Relaxed structures: Fm-3m Ag(100) on Fm-3m Al(100)

1 cell of Ag(100) on 1 of Al(100), with [01-1] along [011]; the film is strained by −2.6% and −2.6% in the plane and +3.5% along its normal. The learned potential PET-MAD placed the film on the substrate, for up to three pairs of terminations. DFT then relaxed up to 6 Å on each side of the interface, with the rest of the substrate held and the rest of the film rigid, and the same atoms of each slab alone.

The interface (Ag6Al6), relaxed in r2SCAN+rVV10:
12
Lattice="2.8127 0 0 0 2.8127 0 0 0 35.84" pbc="T T F"
Al 1.404 1.403 6.66
Al 2.81 2.811 8.69
Al 1.406 1.406 10.704
Al 0.002 2.812 12.708
Al 1.41 1.405 14.635
Al 0.007 2.811 16.598
Ag 1.417 1.405 18.585
Ag 0.012 2.812 20.743
Ag 1.419 1.405 22.882
Ag 0.014 2.811 24.994
Ag 1.415 1.399 27.111
Ag 0.008 2.807 29.196

The strained slab of Fm-3m Ag(100) alone (Ag6), relaxed in r2SCAN+rVV10:
6
Lattice="2.8127 0 0 0 2.8127 0 0 0 24" pbc="T T F"
Ag 1.425 1.403 6.796
Ag 0.019 2.809 8.847
Ag 1.426 1.403 10.938
Ag 0.02 2.809 13.056
Ag 1.421 1.398 15.172
Ag 0.014 2.806 17.257
